Relaxed structures from a DFT study of Co on Zn's site at the coherent twin boundary on (111) in ZnSe (F-43m)

They can include metastable forms and reference structures, such as a clean host or a free molecule. Learned potentials proposed many of the starting structures, and made any amorphous part.

A guest at one site (CoSe120Zn119, net moment 3 μB), relaxed in r2SCAN:
240
Lattice="12.0207 -6.9402 0 0 13.8803 0 0 0 32.7394" pbc="T T T"
Se 6.01 -3.466 2.443
Se 10.022 -3.472 2.443
Se 0 0 2.442
Se 8.014 0 2.442
Se 10.014 3.469 2.443
Se 0.004 6.938 2.443
Se 4.007 6.94 2.442
Se 8.011 6.938 2.443
Se 2.004 10.415 2.443
Se 4.007 0.031 2.453
Se 2.03 3.455 2.453
Se 5.984 3.455 2.453
Zn 8.014 -4.627 3.259
Zn 2.009 -1.15 3.258
Zn 6.006 -1.15 3.258
Zn 10.018 -1.157 3.259
Zn 0.008 2.315 3.258
Co 4.007 2.314 3.26
Zn 8.006 2.315 3.258
Zn 2.007 5.776 3.258
Zn 6.008 5.776 3.258
Zn 10.017 5.783 3.259
Zn 0 9.254 3.259
Zn 4.007 9.254 3.259
Se 8.014 -4.627 5.712
Se 2.004 -1.156 5.712
Se 6.01 -1.156 5.712
Se 10.018 -1.157 5.712
Se 0.001 2.314 5.712
Se 4.007 2.313 5.681
Se 8.013 2.314 5.712
Se 2.004 5.783 5.712
Se 6.01 5.783 5.712
Se 10.018 5.784 5.712
Se 0 9.254 5.712
Se 4.007 9.254 5.712
Zn 10.018 -5.783 6.534
Zn 4.007 -2.313 6.534
Zn 8.014 -2.313 6.534
Zn 2.009 1.16 6.529
Zn 6.006 1.16 6.529
Zn 10.017 1.157 6.534
Zn 0.001 4.627 6.534
Zn 4.007 4.621 6.529
Zn 8.014 4.627 6.535
Zn 2.004 8.096 6.534
Zn 6.01 8.096 6.534
Zn 0.001 11.568 6.534
Se 10.018 -5.783 8.994
Se 4.007 -2.314 8.994
Se 8.014 -2.313 8.994
Se 2.006 1.158 8.99
Se 6.009 1.158 8.99
Se 10.017 1.157 8.994
Se 0 4.627 8.994
Se 4.007 4.625 8.99
Se 8.014 4.627 8.994
Se 2.004 8.097 8.994
Se 6.011 8.097 8.994
Se 0.001 11.567 8.994
Zn 8.014 -4.627 9.814
Zn 2.004 -1.156 9.812
Zn 6.01 -1.156 9.812
Zn 10.017 -1.157 9.814
Zn 0.001 2.313 9.812
Zn 4.007 2.313 9.814
Zn 8.013 2.313 9.812
Zn 2.004 5.782 9.812
Zn 6.01 5.783 9.812
Zn 10.018 5.784 9.814
Zn 0 9.254 9.814
Zn 4.007 9.253 9.814
Se 8.014 -4.627 12.267
Se 2.004 -1.156 12.266
Se 6.011 -1.156 12.265
Se 10.018 -1.157 12.267
Se 0.001 2.313 12.266
Se 4.007 2.313 12.267
Se 8.014 2.313 12.265
Se 2.004 5.783 12.266
Se 6.01 5.783 12.265
Se 10.017 5.783 12.267
Se 0 9.254 12.267
Se 4.007 9.254 12.267
Zn 6.011 -3.469 13.084
Zn 10.018 -3.47 13.084
Zn 0 0 13.084
Zn 4.007 0 13.084
Zn 8.014 0 13.084
Zn 2.004 3.47 13.084
Zn 6.011 3.47 13.084
Zn 10.017 3.47 13.084
Zn 0.001 6.94 13.084
Zn 4.007 6.94 13.084
Zn 8.013 6.94 13.084
Zn 2.004 10.411 13.084
Se 6.011 -3.47 15.538
Se 10.018 -3.47 15.538
Se 0 0 15.539
Se 4.007 0 15.539
Se 8.014 0 15.539
Se 2.004 3.47 15.539
Se 6.011 3.47 15.539
Se 10.017 3.47 15.538
Se 0 6.94 15.538
Se 4.007 6.94 15.539
Se 8.014 6.94 15.538
Se 2.004 10.41 15.538
Zn 10.017 -5.784 16.357
Zn 4.007 -2.313 16.357
Zn 8.014 -2.314 16.357
Zn 2.004 1.157 16.357
Zn 6.01 1.157 16.357
Zn 10.018 1.157 16.357
Zn 0 4.627 16.357
Zn 4.007 4.627 16.357
Zn 8.014 4.627 16.357
Zn 2.004 8.097 16.357
Zn 6.01 8.097 16.357
Zn 0 11.567 16.357
Se 10.017 -5.784 18.811
Se 4.007 -2.313 18.811
Se 8.014 -2.313 18.811
Se 2.004 1.157 18.811
Se 6.01 1.157 18.811
Se 10.017 1.157 18.811
Se 0 4.627 18.811
Se 4.007 4.627 18.811
Se 8.014 4.627 18.811
Se 2.004 8.097 18.811
Se 6.01 8.097 18.811
Se 0 11.567 18.811
Zn 8.014 -4.627 19.629
Zn 2.003 -1.157 19.629
Zn 6.01 -1.157 19.629
Zn 10.017 -1.157 19.629
Zn 0 2.313 19.629
Zn 4.007 2.313 19.629
Zn 8.014 2.313 19.629
Zn 2.004 5.783 19.629
Zn 6.01 5.783 19.629
Zn 10.017 5.783 19.629
Zn 0 9.253 19.629
Zn 4.007 9.253 19.629
Se 8.014 -4.627 22.083
Se 2.003 -1.157 22.083
Se 6.011 -1.157 22.083
Se 10.017 -1.157 22.083
Se 0 2.313 22.083
Se 4.007 2.313 22.083
Se 8.014 2.313 22.083
Se 2.004 5.783 22.083
Se 6.01 5.783 22.083
Se 10.017 5.783 22.083
Se 0 9.253 22.083
Se 4.007 9.253 22.083
Zn 6.01 -3.47 22.906
Zn 10.017 -3.47 22.906
Zn 0 0 22.907
Zn 4.007 0 22.906
Zn 8.014 0 22.907
Zn 2.003 3.47 22.906
Zn 6.01 3.47 22.906
Zn 10.017 3.47 22.906
Zn 0 6.94 22.906
Zn 4.007 6.94 22.907
Zn 8.014 6.94 22.906
Zn 2.004 10.41 22.906
Se 6.01 -3.47 25.366
Se 10.018 -3.47 25.366
Se 0 0 25.367
Se 4.007 0 25.366
Se 8.014 0 25.367
Se 2.004 3.47 25.366
Se 6.01 3.47 25.366
Se 10.017 3.47 25.366
Se 0 6.94 25.366
Se 4.007 6.941 25.367
Se 8.014 6.94 25.366
Se 2.004 10.41 25.366
Zn 8.014 -4.627 26.185
Zn 2.004 -1.157 26.186
Zn 6.01 -1.157 26.186
Zn 10.018 -1.157 26.187
Zn 0 2.313 26.186
Zn 4.007 2.313 26.186
Zn 8.014 2.313 26.186
Zn 2.004 5.783 26.186
Zn 6.01 5.783 26.186
Zn 10.017 5.783 26.187
Zn 0 9.254 26.185
Zn 4.007 9.254 26.187
Se 8.014 -4.627 28.638
Se 2.003 -1.157 28.64
Se 6.011 -1.157 28.64
Se 10.019 -1.158 28.64
Se 0 2.313 28.64
Se 4.007 2.313 28.639
Se 8.014 2.313 28.64
Se 2.004 5.784 28.64
Se 6.01 5.784 28.64
Se 10.016 5.782 28.64
Se 0 9.254 28.638
Se 4.007 9.255 28.64
Zn 10.017 -5.784 29.457
Zn 4.007 -2.311 29.459
Zn 8.015 -2.314 29.457
Zn 2.004 1.157 29.458
Zn 6.01 1.157 29.458
Zn 10.018 1.156 29.457
Zn 0.002 4.626 29.459
Zn 4.007 4.627 29.458
Zn 8.012 4.626 29.459
Zn 2.004 8.097 29.457
Zn 6.01 8.097 29.457
Zn 0 11.567 29.457
Se 10.017 -5.784 31.91
Se 4.007 -2.309 31.915
Se 8.015 -2.314 31.91
Se 2.004 1.157 31.911
Se 6.01 1.157 31.911
Se 10.018 1.156 31.91
Se 0.004 4.625 31.915
Se 4.007 4.627 31.911
Se 8.011 4.625 31.915
Se 2.004 8.098 31.911
Se 6.01 8.098 31.91
Se -0.001 11.567 31.911
Zn 6.011 -3.469 32.728
Zn 10.018 -3.471 32.728
Zn 0 0 32.728
Zn 4.007 0.004 32.736
Zn 8.014 0 32.728
Zn 2.007 3.468 32.736
Zn 6.007 3.468 32.736
Zn 10.017 3.469 32.728
Zn 0.001 6.94 32.728
Zn 4.007 6.94 32.728
Zn 8.013 6.94 32.728
Zn 2.004 10.411 32.728

A guest at one site (CoSe120Zn119, net moment 3 μB), relaxed in r2SCAN:
240
Lattice="12.0207 -6.9402 0 0 13.8803 0 0 0 32.7394" pbc="T T T"
Se 6.011 -3.47 2.442
Se 10.018 -3.471 2.44
Se 0 0 2.408
Se 4.006 0 2.441
Se 8.014 0 2.441
Se 2.003 3.469 2.441
Se 6.011 3.47 2.441
Se 10.018 3.471 2.441
Se 0 6.94 2.441
Se 4.007 6.94 2.441
Se 8.015 6.94 2.44
Se 2.003 10.411 2.441
Zn 8.015 -4.627 3.258
Zn 1.998 -1.154 3.252
Zn 6.009 -1.156 3.258
Zn 10.017 -1.158 3.258
Zn 0 2.307 3.252
Zn 4.007 2.314 3.258
Zn 8.015 2.313 3.257
Zn 2.004 5.783 3.257
Zn 6.012 5.784 3.258
Zn 10.023 5.787 3.252
Zn 0 9.254 3.258
Zn 4.007 9.254 3.258
Se 8.014 -4.627 5.712
Se 2.001 -1.155 5.707
Se 6.01 -1.156 5.711
Se 10.017 -1.157 5.711
Se 0 2.311 5.707
Se 4.007 2.314 5.712
Se 8.015 2.314 5.711
Se 2.004 5.783 5.711
Se 6.011 5.784 5.711
Se 10.02 5.785 5.706
Se 0 9.253 5.712
Se 4.006 9.254 5.712
Zn 10.018 -5.784 6.534
Zn 4.005 -2.312 6.532
Zn 8.014 -2.313 6.535
Zn 2.004 1.157 6.533
Zn 6.011 1.157 6.535
Zn 10.018 1.156 6.535
Zn 0 4.625 6.532
Zn 4.008 4.627 6.535
Zn 8.016 4.628 6.532
Zn 2.003 8.097 6.535
Zn 6.01 8.097 6.535
Zn 0 11.567 6.534
Se 10.018 -5.783 8.993
Se 4.006 -2.313 8.993
Se 8.014 -2.313 8.995
Se 2.004 1.157 8.993
Se 6.011 1.157 8.994
Se 10.018 1.157 8.994
Se 0 4.626 8.992
Se 4.007 4.627 8.994
Se 8.015 4.627 8.992
Se 2.003 8.097 8.995
Se 6.01 8.097 8.995
Se 0 11.567 8.993
Zn 8.014 -4.627 9.814
Zn 2.003 -1.156 9.814
Zn 6.01 -1.157 9.814
Zn 10.018 -1.157 9.814
Zn 0 2.313 9.814
Zn 4.007 2.313 9.814
Zn 8.014 2.314 9.814
Zn 2.003 5.783 9.814
Zn 6.011 5.783 9.814
Zn 10.017 5.784 9.814
Zn 0 9.254 9.814
Zn 4.007 9.254 9.814
Se 8.014 -4.627 12.267
Se 2.004 -1.157 12.267
Se 6.01 -1.157 12.267
Se 10.018 -1.157 12.267
Se 0 2.313 12.267
Se 4.007 2.313 12.267
Se 8.014 2.314 12.267
Se 2.003 5.783 12.267
Se 6.011 5.783 12.267
Se 10.017 5.784 12.267
Se 0 9.254 12.267
Se 4.007 9.254 12.267
Zn 6.011 -3.47 13.085
Zn 10.017 -3.47 13.085
Zn 0 0 13.085
Zn 4.007 0 13.085
Zn 8.014 0 13.085
Zn 2.004 3.47 13.085
Zn 6.01 3.47 13.085
Zn 10.017 3.47 13.085
Zn 0 6.94 13.085
Zn 4.007 6.94 13.085
Zn 8.014 6.94 13.085
Zn 2.004 10.41 13.085
Se 6.011 -3.47 15.54
Se 10.018 -3.47 15.539
Se 0 0 15.539
Se 4.007 0 15.539
Se 8.014 0 15.539
Se 2.004 3.47 15.539
Se 6.01 3.47 15.539
Se 10.017 3.47 15.539
Se 0 6.94 15.539
Se 4.007 6.94 15.539
Se 8.014 6.94 15.54
Se 2.004 10.41 15.54
Zn 10.017 -5.783 16.358
Zn 4.007 -2.313 16.358
Zn 8.014 -2.313 16.358
Zn 2.004 1.157 16.358
Zn 6.011 1.157 16.358
Zn 10.017 1.157 16.358
Zn 0 4.627 16.358
Zn 4.007 4.627 16.358
Zn 8.014 4.627 16.358
Zn 2.004 8.097 16.358
Zn 6.01 8.097 16.358
Zn 0 11.567 16.358
Se 10.017 -5.783 18.812
Se 4.007 -2.313 18.812
Se 8.014 -2.313 18.812
Se 2.004 1.157 18.812
Se 6.011 1.157 18.812
Se 10.017 1.157 18.812
Se 0 4.627 18.812
Se 4.007 4.627 18.812
Se 8.014 4.627 18.812
Se 2.004 8.097 18.812
Se 6.01 8.097 18.812
Se 0 11.567 18.812
Zn 8.014 -4.627 19.63
Zn 2.004 -1.157 19.63
Zn 6.011 -1.157 19.63
Zn 10.018 -1.157 19.63
Zn 0 2.313 19.63
Zn 4.007 2.313 19.63
Zn 8.014 2.313 19.63
Zn 2.003 5.783 19.63
Zn 6.01 5.783 19.63
Zn 10.017 5.783 19.63
Zn 0 9.254 19.63
Zn 4.007 9.254 19.63
Se 8.014 -4.627 22.084
Se 2.004 -1.157 22.084
Se 6.01 -1.157 22.084
Se 10.018 -1.157 22.084
Se 0 2.313 22.084
Se 4.007 2.313 22.084
Se 8.014 2.314 22.084
Se 2.003 5.783 22.084
Se 6.01 5.783 22.084
Se 10.017 5.784 22.084
Se 0 9.254 22.084
Se 4.007 9.254 22.084
Zn 6.011 -3.47 22.908
Zn 10.017 -3.47 22.907
Zn 0 0 22.907
Zn 4.007 0 22.908
Zn 8.014 0 22.907
Zn 2.003 3.47 22.907
Zn 6.01 3.47 22.908
Zn 10.017 3.47 22.907
Zn 0 6.941 22.908
Zn 4.007 6.94 22.907
Zn 8.014 6.94 22.908
Zn 2.004 10.41 22.908
Se 6.012 -3.471 25.368
Se 10.018 -3.47 25.367
Se 0 0 25.367
Se 4.007 0 25.367
Se 8.014 0 25.366
Se 2.003 3.47 25.367
Se 6.009 3.469 25.368
Se 10.017 3.47 25.367
Se 0 6.942 25.368
Se 4.007 6.94 25.366
Se 8.014 6.94 25.367
Se 2.004 10.411 25.367
Zn 8.016 -4.628 26.189
Zn 2.003 -1.156 26.188
Zn 6.011 -1.157 26.186
Zn 10.018 -1.156 26.186
Zn 0 2.313 26.187
Zn 4.005 2.312 26.189
Zn 8.013 2.313 26.186
Zn 2.003 5.784 26.186
Zn 6.01 5.783 26.186
Zn 10.018 5.784 26.187
Zn 0 9.256 26.19
Zn 4.008 9.254 26.186
Se 8.018 -4.629 28.643
Se 2.004 -1.157 28.641
Se 6.011 -1.157 28.639
Se 10.018 -1.156 28.639
Se 0 2.313 28.64
Se 4.004 2.311 28.643
Se 8.013 2.313 28.639
Se 2.003 5.785 28.639
Se 6.01 5.782 28.64
Se 10.017 5.783 28.64
Se 0 9.258 28.644
Se 4.008 9.253 28.639
Zn 10.02 -5.786 29.465
Zn 4.008 -2.314 29.457
Zn 8.015 -2.314 29.457
Zn 2 1.155 29.463
Zn 6.01 1.156 29.457
Zn 10.017 1.158 29.457
Zn 0.001 4.627 29.457
Zn 4.006 4.626 29.456
Zn 8.014 4.626 29.457
Zn 2.004 8.098 29.458
Zn 6.012 8.096 29.457
Zn 0 11.571 29.464
Se 10.044 -5.798 31.921
Se 4.008 -2.314 31.91
Se 8.017 -2.316 31.91
Se 1.977 1.141 31.92
Se 6.007 1.155 31.911
Se 10.018 1.161 31.91
Se 0 4.626 31.91
Se 4.003 4.624 31.91
Se 8.014 4.627 31.91
Se 2.003 8.101 31.911
Se 6.014 8.095 31.91
Se 0 11.597 31.921
Zn 6.011 -3.471 32.728
Zn 10.02 -3.476 32.726
Co 0 0 32.726
Zn 3.999 0.001 32.726
Zn 8.015 0 32.727
Zn 2.001 3.462 32.727
Zn 6.01 3.47 32.727
Zn 10.023 3.477 32.726
Zn 0 6.94 32.727
Zn 4.007 6.94 32.727
Zn 8.022 6.941 32.725
Zn 1.999 10.417 32.726
